Relaxed structures: F-43m BAs(110) on P42/nmc ZrO2(001)

5 cells of BAs(110) on 6 of ZrO2(001), with [1-11] along [120]; the film is strained by +0.9% and −4.9% in the plane and +0.2% along its normal. The learned potential PET-MAD placed the film on the substrate, for up to three pairs of terminations. DFT then relaxed up to 6 Å on each side of the interface, with the rest of the substrate held and the rest of the film rigid, and the same atoms of each slab alone.

The strained slab of F-43m BAs(110) alone (70 As and 70 B atoms), relaxed in r2SCAN+rVV10:
140
Lattice="3.5958 7.1917 0 -7.1917 7.1917 0 0 0 35.84" pbc="T T F"
As -3.137 4.116 6.738
As -0.26 5.554 6.738
As 2.617 6.992 6.738
As -5.295 8.429 6.738
As -2.419 9.868 6.738
B -0.002 1.441 7.295
B -2.159 5.756 7.295
B 0.718 7.195 7.295
B -4.318 10.07 7.295
B -1.44 11.508 7.295
As -0.672 2.783 8.609
B -2.652 3.145 8.599
B 0.225 4.583 8.599
As -2.83 7.097 8.609
B -4.809 7.46 8.599
As 0.047 8.536 8.609
B -1.932 8.898 8.599
As -4.987 11.412 8.609
As -2.111 12.851 8.609
B -4.09 13.213 8.599
B -0.133 1.703 10.316
As -3.18 4.203 10.293
As -0.304 5.641 10.293
B -2.29 6.018 10.316
As 2.573 7.08 10.293
B 0.587 7.456 10.316
As -5.338 8.518 10.293
As -2.461 9.956 10.293
B -4.448 10.333 10.316
B -1.571 11.771 10.316
As -0.665 2.767 11.994
B -2.655 3.15 11.994
B 0.222 4.588 11.994
As -2.822 7.082 11.994
B -4.812 7.465 11.994
As 0.054 8.521 11.994
B -1.935 8.903 11.994
As -4.98 11.397 11.994
As -2.103 12.836 11.994
B -4.093 13.218 11.994
B -0.137 1.712 13.688
As -3.182 4.206 13.687
As -0.305 5.644 13.687
B -2.295 6.027 13.688
As 2.571 7.082 13.687
B 0.582 7.465 13.688
As -5.34 8.521 13.687
As -2.463 9.959 13.687
B -4.452 10.341 13.688
B -1.576 11.78 13.688
As -0.665 2.767 15.381
B -2.655 3.15 15.381
B 0.222 4.588 15.381
As -2.822 7.082 15.381
B -4.812 7.465 15.381
As 0.054 8.521 15.381
B -1.935 8.903 15.381
As -4.98 11.397 15.381
As -2.103 12.836 15.381
B -4.093 13.218 15.381
B -0.137 1.712 17.075
As -3.182 4.206 17.074
As -0.305 5.644 17.074
B -2.295 6.027 17.075
As 2.571 7.082 17.074
B 0.582 7.465 17.075
As -5.34 8.521 17.074
As -2.463 9.959 17.074
B -4.452 10.341 17.075
B -1.576 11.78 17.075
As -0.665 2.767 18.768
B -2.655 3.15 18.768
B 0.222 4.588 18.768
As -2.822 7.082 18.768
B -4.812 7.465 18.768
As 0.054 8.521 18.768
B -1.935 8.903 18.768
As -4.98 11.397 18.768
As -2.103 12.836 18.768
B -4.093 13.218 18.768
B -0.137 1.712 20.461
As -3.182 4.206 20.461
As -0.305 5.644 20.461
B -2.295 6.027 20.461
As 2.571 7.082 20.461
B 0.582 7.465 20.461
As -5.34 8.521 20.461
As -2.463 9.959 20.461
B -4.452 10.341 20.461
B -1.576 11.78 20.461
As -0.665 2.767 22.154
B -2.655 3.15 22.155
B 0.222 4.588 22.155
As -2.822 7.082 22.154
B -4.812 7.465 22.155
As 0.054 8.521 22.154
B -1.935 8.903 22.155
As -4.98 11.397 22.154
As -2.103 12.836 22.154
B -4.093 13.218 22.155
B -0.137 1.712 23.848
As -3.182 4.206 23.848
As -0.305 5.644 23.848
B -2.295 6.027 23.848
As 2.571 7.082 23.848
B 0.582 7.465 23.848
As -5.34 8.521 23.848
As -2.463 9.959 23.848
B -4.452 10.341 23.848
B -1.576 11.78 23.848
As -0.662 2.764 25.541
B -2.652 3.147 25.523
B 0.225 4.585 25.523
As -2.819 7.079 25.541
B -4.809 7.462 25.523
As 0.057 8.518 25.541
B -1.932 8.9 25.523
As -4.977 11.394 25.541
As -2.1 12.833 25.541
B -4.09 13.215 25.523
B -0.136 1.708 27.247
As -3.19 4.222 27.229
As -0.314 5.661 27.229
B -2.293 6.023 27.247
As 2.563 7.099 27.229
B 0.583 7.461 27.247
As -5.348 8.537 27.229
As -2.471 9.976 27.229
B -4.451 10.338 27.247
B -1.574 11.776 27.247
B -2.525 2.893 28.541
B 0.352 4.332 28.541
B -4.682 7.208 28.541
B -1.805 8.646 28.541
B -3.963 12.961 28.541
As -0.623 2.686 29.095
As -2.781 7.001 29.095
As 0.096 8.439 29.095
As -4.938 11.316 29.095
As -2.062 12.754 29.095
